Relaxed structures from a DFT study of Cl substituting for Ru at the coincidence interface of RuAl(110) with Ta-terminated WC-type TaN(0001)

They can include metastable forms and reference structures, such as a clean host or a free molecule. Learned potentials proposed many of the starting structures, and made any amorphous part.

A periodic cell (Al72ClN60Ru71Ta80), relaxed in r2SCAN with the first 64 atoms held:
284
Lattice="5.9655 8.4365 0 -11.931 8.4365 0 0.6049 -0.4314 24.0188" pbc="T T T"
Ru -0.198 3.877 0.05
Ru 2.674 3.873 0.046
Ru -9.371 7.977 0.029
Ru 2.785 8.096 0.05
Ru 5.657 8.091 0.046
Ru -6.388 12.195 0.029
Ru -3.021 3.96 0.136
Ru -6.536 7.944 0.085
Ru -0.039 8.178 0.136
Ru -3.553 12.163 0.085
Al -7.869 5.762 0.229
Al -4.887 9.981 0.229
Al 1.196 1.733 0.281
Al -4.742 5.963 0.293
Al 4.179 5.951 0.281
Al -1.648 6.105 0.28
Al -1.759 10.181 0.293
Al 1.334 10.323 0.28
Al -1.744 1.773 0.514
Al 1.239 5.992 0.514
Al -7.832 10.123 0.498
Al -4.849 14.341 0.498
N -7.121 5.087 20.329
N -4.138 9.305 20.329
N 0.288 2.91 20.411
N 2.993 4.179 20.408
N -2.124 4.574 20.388
N 0.577 5.854 20.417
N -4.454 6.329 20.361
N -9.497 6.762 20.38
N 3.271 7.128 20.411
N -1.829 7.568 20.38
N -6.803 8.029 20.374
N 5.976 8.397 20.408
N 0.858 8.792 20.388
N -9.223 9.69 20.395
N 3.56 10.072 20.417
N -1.472 10.547 20.361
N -6.514 10.981 20.38
N 1.154 11.786 20.38
N -3.82 12.247 20.374
N -6.24 13.908 20.395
Ta -5.48 4.962 21.841
Ta -7.744 6.663 21.811
Ta -5.074 7.925 21.828
Ta -2.498 9.18 21.841
Ta -4.761 10.881 21.811
Ta -2.091 12.143 21.828
Ta -0.699 1.495 21.908
Ta 2.005 2.802 21.868
Ta -3.192 3.158 21.86
Ta -0.463 4.375 21.855
Ta 2.284 5.713 21.908
Ta -2.798 6.119 21.855
Ta 4.987 7.02 21.868
Ta -0.21 7.376 21.86
Ta -10.173 8.265 21.854
Ta 2.52 8.593 21.855
Ta -7.499 9.578 21.879
Ta 0.185 10.337 21.855
Ta -7.19 12.484 21.854
Ta -4.517 13.796 21.879
Ru -2.602 7.623 24.012
Ru 0.381 11.841 24.012
Al -4.742 3.881 2.286
Al -1.761 3.865 2.338
Al 1.217 3.876 2.333
Ru -6.282 5.935 2.284
Ru -3.25 5.981 2.315
Al -10.752 8.019 2.346
Al -4.779 8.026 2.267
Al -1.754 8.101 2.287
Ru -6.258 10.119 2.333
Ru -3.293 10.15 2.279
Ru -0.258 10.193 2.32
Al -7.773 12.236 2.315
Al -4.807 12.249 2.332
Al -1.787 12.244 2.263
Ru -3.274 14.349 2.34
Ru -0.251 1.734 2.403
Ru -0.295 5.989 2.376
Ru 2.74 5.954 2.409
Al -7.815 8.037 2.374
Al 1.263 8.074 2.397
Al 4.19 8.093 2.37
Ru -9.306 10.164 2.388
Ru 2.688 10.193 2.386
Ru -6.321 14.382 2.392
Ru -3.281 3.847 4.446
Ru -0.367 3.852 4.368
Al -4.765 5.948 4.434
Ru -6.248 8.046 4.42
Ru -3.273 8.059 4.405
Al -4.756 10.154 4.447
Al -1.778 10.163 4.434
Ru -6.231 12.27 4.372
Ru -3.25 12.263 4.399
Ru -0.285 12.274 4.411
Al -1.799 1.711 4.509
Al 1.178 1.735 4.516
Ru 2.698 3.841 4.453
Al -7.746 5.948 4.453
Al -1.8 5.975 4.495
Al 1.188 5.954 4.491
Al 4.183 5.954 4.542
Ru 2.686 8.038 4.511
Ru -9.252 8.079 4.468
Ru -0.289 8.069 4.454
Ru 5.676 8.053 4.473
Al -7.735 10.16 4.464
Al 1.205 10.168 4.507
Al -4.75 14.387 4.471
Al 0.988 3.845 6.291
Al -7.592 12.275 6.4
Al -4.756 8.044 6.527
Al -7.751 8.071 6.514
Al -1.791 8.059 6.543
Ru -3.276 10.153 6.549
Al -4.736 12.269 6.456
Al -1.779 12.261 6.535
Ru -0.303 1.728 6.622
Al -4.762 3.828 6.558
Al -1.794 3.851 6.576
Ru -6.262 5.933 6.555
Ru -3.281 5.938 6.588
Ru -0.291 5.975 6.627
Al 4.163 8.034 6.582
Al -10.711 8.06 6.568
Al 1.203 8.068 6.619
Ru -6.243 10.164 6.579
Ru -0.296 10.159 6.589
Ru 2.7 10.174 6.63
Ru -9.249 10.253 6.607
Ru -6.231 14.375 6.605
Ru -3.258 14.379 6.57
Ru 2.653 5.872 6.654
Cl 2.328 3.875 8.143
Al -4.812 5.901 8.648
Ru -6.283 8.011 8.628
Al -1.868 10.167 8.642
Ru -6.202 12.266 8.61
Ru -3.342 12.266 8.639
Al 1.2 1.597 8.69
Ru -3.243 3.837 8.743
Ru -0.173 3.873 8.685
Al -7.755 5.9 8.677
Al -1.775 5.931 8.748
Al 4.293 6.02 8.698
Ru -3.267 8.004 8.674
Ru -9.178 8.063 8.662
Ru 5.676 8.072 8.682
Al -7.653 10.107 8.709
Al -4.761 10.104 8.682
Al 1.213 10.157 8.748
Ru -0.283 12.226 8.682
Al -4.726 14.423 8.699
Al -1.75 1.77 8.765
Al 1.125 6.16 8.805
Ru -0.344 8.118 8.752
Ru 2.727 8.081 8.753
Al -4.82 8.009 10.524
Al -1.859 12.245 10.519
Al -7.776 12.313 10.468
Al -10.698 8.064 10.559
Al -1.722 3.863 10.737
Al -7.693 8.035 10.748
Al -4.858 3.653 10.784
Al -1.896 7.875 10.799
Al 1.202 8.125 10.764
Al 4.346 8.233 10.793
Al -4.765 12.28 10.753
Ru -0.013 1.871 10.913
Al 1.358 4.016 10.855
Ru -3.532 5.837 10.93
Ru 2.945 6.099 10.949
Ru -0.579 10.081 10.934
Ru -6.366 5.852 10.991
Ru -0.201 5.949 11.037
Ru -3.399 10.086 10.994
Ru -9.117 10.153 11.028
Ru -6.265 10.206 10.982
Ru 2.785 10.17 11.049
Ru -6.177 14.397 10.989
Ru -3.275 14.418 10.984
Ta -7.267 12.467 13.135
Ta -0.792 1.469 13.221
Ta 1.924 2.685 13.23
Ta -3.084 3.268 13.212
Ta -0.41 4.429 13.217
Ta -5.353 4.969 13.223
Ta 2.183 5.699 13.23
Ta -2.681 6.229 13.212
Ta -7.786 6.588 13.186
Ta 4.909 6.909 13.215
Ta -0.105 7.486 13.219
Ta -5.108 7.897 13.154
Ta -10.251 8.249 13.17
Ta 2.575 8.659 13.219
Ta -2.371 9.193 13.226
Ta -7.536 9.554 13.184
Ta 0.303 10.444 13.209
Ta -4.804 10.809 13.185
Ta -2.125 12.115 13.155
Ta -4.563 13.78 13.181
N -6.833 8.011 14.646
N -6.55 10.94 14.638
N -3.851 12.233 14.641
N -6.275 13.882 14.648
N -3.566 15.156 14.646
N 0.263 2.885 14.687
N -4.732 3.391 14.712
N 2.966 4.169 14.656
N -2.067 4.63 14.697
N -7.106 5.08 14.651
N 0.555 5.871 14.693
N -4.413 6.341 14.657
N 3.246 7.102 14.688
N -1.751 7.611 14.714
N 5.948 8.389 14.662
N 0.917 8.849 14.699
N -4.125 9.3 14.65
N -9.254 9.666 14.658
N 3.544 10.09 14.689
N -1.429 10.56 14.658
Ta -0.705 1.502 16.105
Ta 1.982 2.776 16.095
Ta -3.069 3.218 16.105
Ta -0.398 4.462 16.107
Ta -5.442 4.926 16.088
Ta 2.278 5.72 16.106
Ta -2.76 6.184 16.097
Ta -7.835 6.608 16.068
Ta 4.964 6.993 16.092
Ta -0.087 7.436 16.106
Ta -5.142 7.881 16.058
Ta -10.242 8.264 16.071
Ta 2.585 8.68 16.107
Ta -2.46 9.146 16.089
Ta -7.546 9.546 16.074
Ta 0.223 10.402 16.096
Ta -4.853 10.828 16.066
Ta -2.16 12.1 16.058
Ta -7.259 12.483 16.062
Ta -4.564 13.763 16.072
N 0.294 2.911 17.546
N 2.987 4.185 17.536
N -2.083 4.614 17.541
N -7.14 5.061 17.506
N 0.598 5.868 17.547
N -4.456 6.33 17.517
N 3.278 7.129 17.545
N -1.779 7.58 17.534
N -6.837 8.017 17.508
N 5.969 8.404 17.537
N 0.9 8.832 17.541
N -4.158 9.28 17.506
N -9.236 9.676 17.526
N 3.581 10.086 17.547
N -1.473 10.548 17.517
N -6.551 10.956 17.512
N 1.205 11.798 17.533
N -3.855 12.236 17.508
N -6.254 13.894 17.523
N -3.568 15.173 17.514
Ta -7.831 6.616 18.941
Ta -5.144 7.881 18.944
Ta -4.848 10.835 18.941
Ta -2.162 12.099 18.944
Ta -0.701 1.506 18.999
Ta 1.992 2.781 18.979
Ta -3.088 3.195 18.979
Ta -0.405 4.46 18.985
Ta -5.451 4.919 18.955
Ta 2.282 5.724 18.999
Ta -2.779 6.163 18.968
Ta 4.975 6.999 18.978
Ta -0.105 7.413 18.979
Ta -10.228 8.283 18.967
Ta 2.578 8.678 18.985
Ta -2.468 9.138 18.955
Ta -7.534 9.562 18.97
Ta 0.203 10.381 18.968
Ta -7.245 12.501 18.965
Ta -4.551 13.78 18.969

A slab (Al72ClN60Ru71Ta80), relaxed in r2SCAN with the first 64 atoms held:
284
Lattice="5.9655 8.4365 0 -11.931 8.4365 0 0 0 34.61" pbc="T T F"
N -7.121 5.087 13.635
N -4.138 9.305 13.635
N 0.288 2.91 13.717
N -2.124 4.574 13.695
N 0.577 5.854 13.723
N -4.454 6.329 13.667
N -9.497 6.762 13.686
N 3.271 7.128 13.717
N -1.829 7.568 13.686
N -6.803 8.029 13.68
N 0.858 8.792 13.695
N -9.223 9.69 13.701
N 3.56 10.072 13.723
N -1.472 10.547 13.667
N -6.514 10.981 13.686
N 1.154 11.786 13.686
N -3.82 12.247 13.68
N -8.938 12.615 13.714
N -6.24 13.908 13.701
N -5.955 16.833 13.714
Ta -5.48 4.962 15.148
Ta -7.744 6.663 15.117
Ta -5.074 7.925 15.134
Ta -2.498 9.18 15.148
Ta -4.761 10.881 15.117
Ta -2.091 12.143 15.134
Ta -0.699 1.495 15.214
Ta -3.192 3.158 15.166
Ta -0.463 4.375 15.161
Ta 2.284 5.713 15.214
Ta -2.798 6.119 15.161
Ta -0.21 7.376 15.166
Ta -10.173 8.265 15.16
Ta 2.52 8.593 15.161
Ta -7.499 9.578 15.185
Ta 0.185 10.337 15.161
Ta -9.926 11.238 15.174
Ta -7.19 12.484 15.16
Ta -4.517 13.796 15.185
Ta -6.944 15.456 15.174
Ru -2.602 7.623 17.318
Ru 0.381 11.841 17.318
Ru 0.407 3.446 17.375
Ru -8.766 7.546 17.354
Ru -5.931 7.513 17.41
Ru 3.39 7.664 17.375
Ru -2.948 11.731 17.41
Ru -5.783 11.764 17.354
Ru -8.652 11.877 17.371
Ru -5.669 16.095 17.371
Ru -2.416 3.528 17.461
Ru 0.566 7.746 17.461
Al -7.264 5.331 17.554
Al -4.137 5.532 17.618
Al -1.043 5.674 17.604
Al -4.282 9.549 17.554
Al -10.13 9.738 17.606
Al -1.155 9.75 17.618
Al 1.939 9.892 17.604
Al -7.148 13.956 17.606
Al -1.139 1.342 17.839
Al 1.844 5.56 17.839
Al -7.227 9.692 17.823
Al -4.244 13.91 17.823
Cl -4.475 6.289 4.693
Ta -0.682 1.525 6.523
Ta -3.055 3.172 6.52
Ta -0.385 4.472 6.526
Ta -5.501 4.84 6.49
Ta 2.298 5.744 6.525
Ta -2.706 6.153 6.497
Ta -7.888 6.598 6.509
Ta -0.092 7.42 6.518
Ta -5.193 7.918 6.489
Ta -10.237 8.288 6.516
Ta 2.594 8.685 6.519
Ta -2.459 9.142 6.508
Ta -7.554 9.551 6.515
Ta 0.21 10.374 6.512
Ta -4.87 10.809 6.507
Ta -9.931 11.239 6.519
Ta -2.186 12.074 6.504
Ta -7.254 12.504 6.518
Ta -4.576 13.764 6.508
Ta -6.955 15.449 6.524
N -4.466 6.306 7.92
N 0.308 2.928 7.993
N -2.072 4.61 7.979
N 0.607 5.879 7.992
N 3.288 7.148 7.994
N -1.774 7.568 7.972
N -6.858 8.009 7.967
N 0.905 8.829 7.983
N -4.17 9.271 7.964
N -9.242 9.689 7.986
N 3.586 10.1 7.99
N -1.486 10.52 7.972
N -6.556 10.958 7.98
N 1.197 11.777 7.971
N -3.872 12.222 7.971
N -8.942 12.637 7.993
N -1.192 13.475 7.963
N -6.258 13.905 7.987
N -3.57 15.173 7.978
N -5.959 16.855 7.992
Ta -0.689 1.526 9.402
Ta -3.076 3.212 9.39
Ta -0.39 4.475 9.4
Ta -5.457 4.905 9.364
Ta 2.294 5.743 9.403
Ta -2.777 6.165 9.371
Ta -7.839 6.599 9.374
Ta -0.091 7.426 9.393
Ta -5.157 7.86 9.361
Ta -10.231 8.284 9.393
Ta 2.592 8.693 9.398
Ta -2.477 9.119 9.374
Ta -7.545 9.554 9.387
Ta 0.207 10.382 9.384
Ta -4.861 10.819 9.377
Ta -9.935 11.232 9.399
Ta -2.176 12.079 9.375
Ta -7.249 12.502 9.394
Ta -4.562 13.77 9.385
Ta -6.952 15.451 9.4
N 0.3 2.923 10.848
N -2.088 4.611 10.832
N -7.141 5.054 10.809
N 0.601 5.873 10.845
N -4.463 6.312 10.806
N 3.283 7.141 10.849
N -1.786 7.567 10.824
N -6.842 8.013 10.817
N 0.897 8.828 10.835
N -4.161 9.27 10.81
N -9.232 9.689 10.838
N 3.583 10.092 10.843
N -1.481 10.529 10.817
N -6.551 10.957 10.829
N 1.198 11.789 10.823
N -3.862 12.232 10.819
N -8.942 12.636 10.847
N -6.248 13.907 10.839
N -3.567 15.175 10.827
N -5.959 16.855 10.846
Ta -7.83 6.614 12.249
Ta -5.146 7.875 12.247
Ta -0.7 1.512 12.304
Ta -3.09 3.195 12.277
Ta -0.406 4.463 12.287
Ta -5.453 4.913 12.253
Ta 2.283 5.73 12.305
Ta -2.782 6.158 12.264
Ta -0.108 7.413 12.278
Ta -10.226 8.288 12.278
Ta 2.577 8.681 12.287
Ta -2.471 9.13 12.256
Ta -7.533 9.563 12.281
Ta 0.201 10.377 12.268
Ta -4.848 10.832 12.25
Ta -9.938 11.225 12.287
Ta -2.162 12.094 12.251
Ta -7.244 12.506 12.278
Ta -4.55 13.781 12.281
Ta -6.954 15.443 12.287
Al -4.136 3.453 19.611
Ru -5.679 5.508 19.608
Ru -2.641 5.548 19.635
Al -4.175 7.597 19.601
Al -1.156 7.672 19.61
Ru -2.698 9.726 19.605
Ru 0.341 9.767 19.637
Al -1.193 11.815 19.602
Ru 0.361 1.304 19.728
Al -1.115 3.434 19.716
Al 1.816 3.444 19.679
Ru 3.345 5.524 19.73
Ru 0.317 5.56 19.704
Al -10.143 7.589 19.667
Al -7.212 7.6 19.698
Al 1.869 7.652 19.716
Al 4.798 7.664 19.68
Ru -8.698 9.731 19.713
Ru -5.661 9.686 19.664
Ru 3.3 9.778 19.702
Al -7.161 11.806 19.668
Al -4.23 11.818 19.697
Ru -5.716 13.95 19.714
Ru -2.678 13.904 19.665
Al -4.155 5.526 21.75
Ru -2.667 7.637 21.741
Al -1.184 9.744 21.744
Ru 0.318 11.855 21.741
Al -1.168 1.32 21.814
Ru -2.673 3.424 21.774
Ru 0.325 3.432 21.803
Al -7.147 5.505 21.772
Al -1.195 5.533 21.806
Al 1.822 5.539 21.811
Ru -8.652 7.612 21.786
Ru -5.654 7.615 21.762
Ru 0.308 7.642 21.772
Ru 3.308 7.653 21.805
Al -10.13 9.74 21.85
Al -7.153 9.721 21.79
Al -4.158 9.725 21.775
Al 1.8 9.753 21.802
Ru -8.634 11.846 21.792
Ru -5.67 11.832 21.785
Ru -2.674 11.831 21.763
Al -4.171 13.938 21.79
Ru -5.65 16.063 21.791
Al -7.147 13.961 21.852
Ru 0.307 1.311 23.923
Al -4.163 3.418 23.88
Al -1.186 3.428 23.898
Al 1.813 3.415 23.903
Ru -5.652 5.522 23.875
Ru -2.679 5.526 23.924
Ru 0.318 5.532 23.899
Ru 3.297 5.528 23.928
Al -10.133 7.633 23.899
Al -7.148 7.624 23.878
Al -4.153 7.628 23.871
Al -1.19 7.629 23.88
Al 1.804 7.644 23.889
Al 4.796 7.636 23.904
Ru -8.629 9.736 23.916
Ru -5.654 9.732 23.891
Ru -2.667 9.742 23.886
Ru 0.301 9.744 23.888
Ru 3.298 9.749 23.911
Al -7.145 11.847 23.899
Al -4.165 11.839 23.878
Al -1.177 11.851 23.862
Ru -5.646 13.954 23.924
Ru -2.68 13.953 23.895
Al -1.167 1.305 26.021
Ru -2.671 3.425 26.038
Ru 0.315 3.425 25.988
Al -7.152 5.52 25.975
Al -4.183 5.523 25.99
Al -1.165 5.527 25.996
Al 1.806 5.529 26.004
Ru -8.636 7.63 25.986
Ru -5.657 7.623 25.97
Ru -2.678 7.629 26.025
Ru 0.308 7.632 25.979
Ru 3.299 7.64 25.988
Al -10.124 9.745 26.014
Al -7.14 9.739 26.004
Al -4.177 9.744 25.994
Al -1.171 9.747 26.001
Al 1.788 9.74 26.006
Ru -5.654 11.848 25.989
Ru -2.675 11.845 25.97
Ru -8.63 11.853 25.997
Ru 0.308 11.857 25.97
Al -7.14 13.964 26.034
Al -4.159 13.957 26.024
Ru -5.648 16.071 26
Al -4.236 7.666 28.048
Ru 0.333 1.281 28.114
Al -4.22 3.381 28.053
Al -1.11 3.376 28.061
Al 1.81 3.394 28.075
Ru -5.699 5.514 28.06
Ru 0.346 5.535 28.076
Ru 3.277 5.53 28.111
Al -10.109 7.616 28.083
Al 4.78 7.629 28.083
Al -7.147 7.657 28.061
Al -1.136 7.663 28.054
Al 1.818 7.669 28.068
Ru -8.63 9.742 28.103
Ru -2.688 9.708 28.081
Ru 0.307 9.741 28.109
Ru -5.667 9.766 28.1
Ru 3.302 9.775 28.095
Al -1.201 11.81 28.057
Al -7.151 11.873 28.084
Al -4.15 11.856 28.07
Ru -5.646 13.96 28.12
Ru -2.646 13.953 28.096

A slab (Al72ClN60Ru71Ta80), relaxed in r2SCAN with the first 64 atoms held:
284
Lattice="5.9655 8.4365 0 -11.931 8.4365 0 0 0 34.61" pbc="T T F"
N -7.121 5.087 13.635
N -4.138 9.305 13.635
N 0.288 2.91 13.717
N -2.124 4.574 13.695
N 0.577 5.854 13.723
N -4.454 6.329 13.667
N -9.497 6.762 13.686
N 3.271 7.128 13.717
N -1.829 7.568 13.686
N -6.803 8.029 13.68
N 0.858 8.792 13.695
N -9.223 9.69 13.701
N 3.56 10.072 13.723
N -1.472 10.547 13.667
N -6.514 10.981 13.686
N 1.154 11.786 13.686
N -3.82 12.247 13.68
N -8.938 12.615 13.714
N -6.24 13.908 13.701
N -5.955 16.833 13.714
Ta -5.48 4.962 15.148
Ta -7.744 6.663 15.117
Ta -5.074 7.925 15.134
Ta -2.498 9.18 15.148
Ta -4.761 10.881 15.117
Ta -2.091 12.143 15.134
Ta -0.699 1.495 15.214
Ta -3.192 3.158 15.166
Ta -0.463 4.375 15.161
Ta 2.284 5.713 15.214
Ta -2.798 6.119 15.161
Ta -0.21 7.376 15.166
Ta -10.173 8.265 15.16
Ta 2.52 8.593 15.161
Ta -7.499 9.578 15.185
Ta 0.185 10.337 15.161
Ta -9.926 11.238 15.174
Ta -7.19 12.484 15.16
Ta -4.517 13.796 15.185
Ta -6.944 15.456 15.174
Ru -2.602 7.623 17.318
Ru 0.381 11.841 17.318
Ru 0.407 3.446 17.375
Ru -8.766 7.546 17.354
Ru -5.931 7.513 17.41
Ru 3.39 7.664 17.375
Ru -2.948 11.731 17.41
Ru -5.783 11.764 17.354
Ru -8.652 11.877 17.371
Ru -5.669 16.095 17.371
Ru -2.416 3.528 17.461
Ru 0.566 7.746 17.461
Al -7.264 5.331 17.554
Al -4.137 5.532 17.618
Al -1.043 5.674 17.604
Al -4.282 9.549 17.554
Al -10.13 9.738 17.606
Al -1.155 9.75 17.618
Al 1.939 9.892 17.604
Al -7.148 13.956 17.606
Al -1.139 1.342 17.839
Al 1.844 5.56 17.839
Al -7.227 9.692 17.823
Al -4.244 13.91 17.823
Ta -0.691 1.522 6.522
Ta -3.074 3.207 6.514
Ta -0.391 4.473 6.52
Ta -5.459 4.899 6.502
Ta 2.291 5.741 6.522
Ta -2.775 6.161 6.507
Ta -7.848 6.593 6.503
Ta -0.091 7.425 6.514
Ta -5.162 7.855 6.5
Ta -10.237 8.279 6.515
Ta 2.591 8.691 6.52
Ta -2.476 9.117 6.502
Ta -7.552 9.546 6.509
Ta 0.208 10.379 6.507
Ta -4.865 10.811 6.503
Ta -9.939 11.228 6.52
Ta -2.179 12.074 6.5
Ta -7.254 12.497 6.515
Ta -4.569 13.764 6.509
Ta -6.956 15.446 6.52
N 0.303 2.928 7.991
N -2.081 4.614 7.983
N 0.602 5.879 7.989
N -4.464 6.308 7.97
N 3.286 7.146 7.991
N -1.781 7.57 7.975
N -6.851 8.002 7.971
N 0.902 8.832 7.983
N -4.166 9.265 7.968
N -9.24 9.685 7.984
N 3.585 10.097 7.989
N -1.481 10.527 7.97
N -6.555 10.953 7.977
N 1.202 11.788 7.976
N -3.868 12.22 7.971
N -8.944 12.634 7.989
N -1.183 13.483 7.968
N -6.258 13.903 7.984
N -3.572 15.171 7.977
N -5.961 16.852 7.989
Ta -0.691 1.524 9.401
Ta -3.075 3.209 9.39
Ta -0.392 4.474 9.397
Ta -5.456 4.905 9.374
Ta 2.292 5.742 9.401
Ta -2.774 6.166 9.381
Ta -7.841 6.6 9.374
Ta -0.092 7.428 9.39
Ta -5.157 7.863 9.372
Ta -10.232 8.282 9.391
Ta 2.591 8.692 9.397
Ta -2.473 9.124 9.374
Ta -7.545 9.551 9.384
Ta 0.209 10.384 9.381
Ta -4.859 10.818 9.374
Ta -9.936 11.23 9.397
Ta -2.174 12.081 9.372
Ta -7.249 12.5 9.391
Ta -4.562 13.769 9.384
Ta -6.953 15.448 9.397
N 0.299 2.922 10.847
N -2.087 4.61 10.835
N -7.142 5.055 10.811
N 0.6 5.873 10.844
N -4.462 6.313 10.817
N 3.282 7.14 10.847
N -1.784 7.57 10.825
N -6.844 8.014 10.819
N 0.896 8.828 10.835
N -4.16 9.273 10.811
N -9.232 9.688 10.838
N 3.583 10.091 10.844
N -1.479 10.532 10.817
N -6.551 10.957 10.828
N 1.199 11.788 10.825
N -3.861 12.232 10.819
N -8.943 12.635 10.845
N -6.249 13.906 10.838
N -3.568 15.175 10.827
N -5.96 16.853 10.845
Ta -7.831 6.614 12.25
Ta -4.848 10.832 12.25
Ta -0.7 1.511 12.303
Ta -3.09 3.194 12.278
Ta -0.406 4.463 12.286
Ta -5.453 4.913 12.256
Ta 2.282 5.729 12.303
Ta -2.782 6.159 12.267
Ta -0.107 7.413 12.278
Ta -5.145 7.876 12.25
Ta -10.227 8.287 12.277
Ta 2.577 8.681 12.286
Ta -2.47 9.131 12.256
Ta -7.533 9.563 12.28
Ta 0.201 10.377 12.267
Ta -9.938 11.224 12.286
Ta -2.162 12.094 12.25
Ta -7.244 12.505 12.277
Ta -4.55 13.781 12.28
Ta -6.955 15.442 12.286
Al -4.136 3.451 19.613
Ru -5.679 5.504 19.608
Ru -2.641 5.545 19.636
Al -4.174 7.595 19.6
Al -1.155 7.67 19.612
Ru -2.696 9.724 19.606
Ru 0.341 9.765 19.637
Al -1.193 11.813 19.604
Ru 0.361 1.301 19.728
Al -1.118 3.431 19.719
Al 1.816 3.441 19.679
Ru 3.344 5.521 19.731
Ru 0.316 5.557 19.706
Al -10.144 7.587 19.666
Al -7.211 7.597 19.696
Al 1.868 7.649 19.717
Al 4.798 7.661 19.678
Ru -8.698 9.728 19.712
Ru -5.66 9.685 19.663
Ru 3.299 9.776 19.702
Al -7.161 11.804 19.667
Al -4.227 11.816 19.699
Ru -5.716 13.947 19.714
Ru -2.677 13.901 19.666
Al -4.155 5.522 21.75
Ru -2.668 7.634 21.741
Al -1.18 9.74 21.747
Ru 0.32 11.851 21.746
Al -1.169 1.315 21.812
Ru -2.677 3.418 21.779
Ru 0.323 3.428 21.804
Al -7.142 5.502 21.776
Al -1.199 5.528 21.811
Al 1.82 5.534 21.813
Ru -8.651 7.608 21.783
Ru -5.652 7.612 21.759
Ru 0.307 7.637 21.774
Ru 3.308 7.647 21.804
Al -10.131 9.736 21.847
Al -7.151 9.717 21.786
Al -4.158 9.723 21.774
Al 1.797 9.747 21.802
Ru -8.633 11.842 21.791
Ru -5.67 11.829 21.783
Ru -2.669 11.828 21.768
Al -4.17 13.934 21.79
Ru -5.652 16.058 21.789
Al -7.148 13.956 21.853
Ru 0.306 1.303 23.919
Al -4.167 3.409 23.898
Al -1.19 3.421 23.899
Al 1.814 3.407 23.899
Ru -5.643 5.512 23.881
Ru -2.687 5.517 23.928
Ru 0.316 5.524 23.903
Ru 3.295 5.52 23.932
Al -10.134 7.627 23.892
Al -7.144 7.615 23.87
Al -4.157 7.624 23.869
Al -1.194 7.623 23.876
Al 1.804 7.637 23.889
Al 4.795 7.627 23.903
Ru -8.625 9.73 23.911
Ru -5.654 9.727 23.888
Ru -2.665 9.739 23.883
Ru 0.305 9.739 23.893
Ru 3.298 9.74 23.909
Al -7.141 11.842 23.901
Al -4.167 11.834 23.877
Al -1.161 11.845 23.878
Ru -5.646 13.948 23.924
Ru -2.678 13.945 23.892
Al -1.169 1.292 26.014
Ru 0.316 3.411 25.98
Al -7.143 5.515 25.96
Al -4.192 5.521 26.026
Al -1.176 5.512 25.997
Al 1.799 5.518 26.014
Ru -8.641 7.628 25.973
Ru -5.667 7.621 25.967
Ru -2.685 7.615 26.021
Ru 0.303 7.62 25.971
Ru 3.299 7.624 25.987
Al -10.125 9.736 26.005
Al -7.142 9.739 26
Al -4.172 9.741 25.988
Al -1.172 9.741 25.994
Al 1.793 9.726 26.007
Ru -8.633 11.845 25.994
Ru -5.648 11.842 25.995
Ru -2.67 11.838 25.961
Ru 0.328 11.861 26.032
Al -4.151 13.949 26.023
Al -7.138 13.952 26.039
Ru -5.644 16.058 25.998
Ru -2.672 3.419 26.057
Al -1.112 3.329 28.047
Al -1.167 7.629 28.04
Al -7.146 7.703 28.046
Al -4.243 7.71 28.03
Al -1.203 11.79 28.042
Ru 0.337 1.256 28.105
Al -4.176 3.292 28.111
Al 1.795 3.393 28.074
Ru 0.313 5.512 28.078
Ru 3.273 5.514 28.116
Al -10.098 7.598 28.081
Al 1.808 7.625 28.067
Al 4.798 7.587 28.085
Ru -2.677 9.709 28.08
Ru 0.294 9.683 28.102
Ru 3.319 9.703 28.093
Ru -8.644 9.751 28.099
Ru -5.66 9.794 28.091
Al -7.156 11.873 28.087
Al -4.113 11.874 28.081
Ru -5.629 13.942 28.119
Ru -2.591 13.975 28.073
Ru -5.724 5.6 28.152
Cl -4.264 4.699 29.898
